Relaxed point defects in La2ICl5 (Pm)

Each is one defect in a periodic cell, named by the atoms that it adds and removes. Nearby atoms may have rearranged, and its site needn't be the most stable one. Unless it was free, the lattice is the bulk crystal's, which may come from another functional.

One Cl vacancy (Cl29I6La12, charge -1), relaxed in r2SCAN+rVV10:
47
Lattice="7.3545 -8.8267 0.0104 3.4105 8.8267 -6.9297 3.944 8.8267 6.9401" pbc="T T T"
Cl 9.792 2.207 -5.175
I 5.296 8.891 -4.225
I 5.224 4.393 -4.146
Cl 9.108 0.007 -2.551
Cl 9.111 4.403 -2.552
Cl 9.118 8.83 -2.529
Cl 9.078 -4.433 -2.446
La 11.035 6.598 -2.354
La 11.025 2.196 -2.345
La 3.648 6.598 -2.344
La 3.592 2.212 -2.219
Cl 6.554 -2.178 -1.706
Cl 6.563 2.208 -1.703
Cl 6.563 6.614 -1.731
Cl 6.589 11.034 -1.724
Cl 11.819 4.407 -0.482
Cl 4.475 8.83 -0.493
Cl 11.814 8.815 -0.456
Cl 4.469 -4.411 -0.44
Cl 4.433 0.045 -0.351
Cl 4.436 4.393 -0.372
La 7.402 -4.477 -0.015
Cl 1.952 -2.225 0.035
Cl 9.321 -2.176 0.013
La 7.351 0.003 0.025
La 0.03 0.062 -0.021
Cl 9.325 2.215 0.014
La 7.337 4.416 0.022
Cl 9.317 6.616 0.002
La 7.367 8.833 0.009
Cl 9.319 11.036 0.039
La 7.359 13.245 0.013
Cl 6.338 11.037 1.75
Cl 6.396 -2.217 1.786
Cl 6.393 2.215 1.788
Cl 13.717 6.6 1.789
Cl 6.349 6.656 1.769
I 1.903 4.309 2.678
I 9.214 0.007 2.765
I 9.186 4.446 2.775
I 9.163 8.843 2.794
Cl 5.706 4.419 4.409
Cl 5.668 8.851 4.491
La 7.638 2.217 4.65
La 7.598 6.663 4.658
Cl 10.529 2.21 5.193
Cl 3.16 6.605 5.183

One La vacancy (Cl60I12La23, charge -3), relaxed in r2SCAN+rVV10:
95
Lattice="-14.709 0 -0.0209 3.4105 13.2401 -6.9297 3.4105 -13.2401 -6.9297" pbc="T T T"
Cl -1.508 -2.203 -12.109
Cl -1.509 2.234 -12.105
Cl 5.729 -2.459 -11.923
Cl 5.732 2.484 -11.92
I -6.007 -4.429 -11.072
I 1.316 -4.419 -11.097
I -6.207 0.01 -11.141
I 1.311 0.015 -11.104
I -6.008 4.456 -11.07
I 1.311 4.451 -11.098
Cl -2.173 -4.405 -9.48
Cl -9.627 0.013 -9.473
Cl -2.17 0.015 -9.483
Cl -2.172 4.435 -9.479
Cl -9.583 -4.492 -9.41
La -7.68 -2.184 -9.371
La -7.678 2.206 -9.369
Cl -9.583 4.519 -9.408
La -7.638 -6.628 -9.259
La -0.269 -2.198 -9.258
La -0.265 2.227 -9.253
La -7.64 6.653 -9.256
La -0.271 -6.643 -9.241
La -0.274 6.674 -9.245
Cl -4.695 -6.601 -8.677
Cl -4.721 -2.189 -8.676
Cl 2.622 -2.216 -8.662
Cl -4.722 2.22 -8.674
Cl 2.623 2.246 -8.661
Cl -4.694 6.628 -8.676
Cl 2.61 -6.665 -8.633
Cl 2.606 6.694 -8.633
Cl -6.785 -8.769 -7.393
Cl 0.465 -8.789 -7.363
Cl -6.83 -4.41 -7.406
Cl 0.525 -4.417 -7.399
Cl -6.852 0.014 -7.405
Cl 0.539 0.013 -7.401
Cl -6.832 4.439 -7.401
Cl 0.525 4.447 -7.397
Cl -6.784 8.796 -7.392
Cl 0.465 8.819 -7.366
Cl -9.328 -2.214 -6.966
Cl -9.329 2.24 -6.966
La -3.923 8.838 -6.953
Cl -9.276 -10.955 -6.948
Cl -2.009 -11.006 -6.906
La -11.291 -8.987 -6.916
La -3.927 -8.808 -6.95
Cl -9.331 -6.672 -6.921
Cl -1.988 -6.591 -6.923
La -11.264 -4.461 -6.938
La -3.956 -4.382 -6.943
Cl -1.971 -2.191 -6.942
La -11.256 0.014 -6.943
La -3.976 0.016 -6.946
Cl -1.972 2.224 -6.942
La -3.959 4.414 -6.938
La -11.266 4.49 -6.937
Cl -1.986 6.622 -6.924
Cl -9.334 6.699 -6.919
La -11.293 9.011 -6.917
Cl -9.277 10.975 -6.947
Cl -2.007 11.039 -6.905
Cl -4.938 -6.604 -5.191
Cl 2.441 -6.623 -5.166
Cl -4.93 -2.188 -5.208
Cl 2.442 -2.23 -5.236
Cl -4.931 2.22 -5.202
Cl 2.438 2.253 -5.236
Cl -4.936 6.637 -5.19
Cl 2.438 6.649 -5.163
I -9.448 -4.39 -4.18
I -2.128 -4.398 -4.2
I -9.422 0.012 -4.196
I -2.091 0.015 -4.216
I -9.451 4.413 -4.181
I -2.125 4.432 -4.202
Cl -12.833 0.008 -2.711
Cl -12.934 -4.416 -2.614
Cl -5.64 0.016 -2.575
Cl -12.934 4.441 -2.612
Cl -5.594 -4.377 -2.545
Cl -5.595 4.41 -2.544
La -11.122 -2.164 -2.294
La -11.126 2.186 -2.297
La -3.596 -2.137 -2.239
La -3.599 2.171 -2.242
Cl -8.152 -2.201 -1.734
Cl -0.818 -2.236 -1.732
Cl -8.157 2.229 -1.732
Cl -0.821 2.27 -1.737
Cl -2.983 0.017 -0.533
Cl -10.213 0.01 -0.435
La -7.335 0.016 -0.045
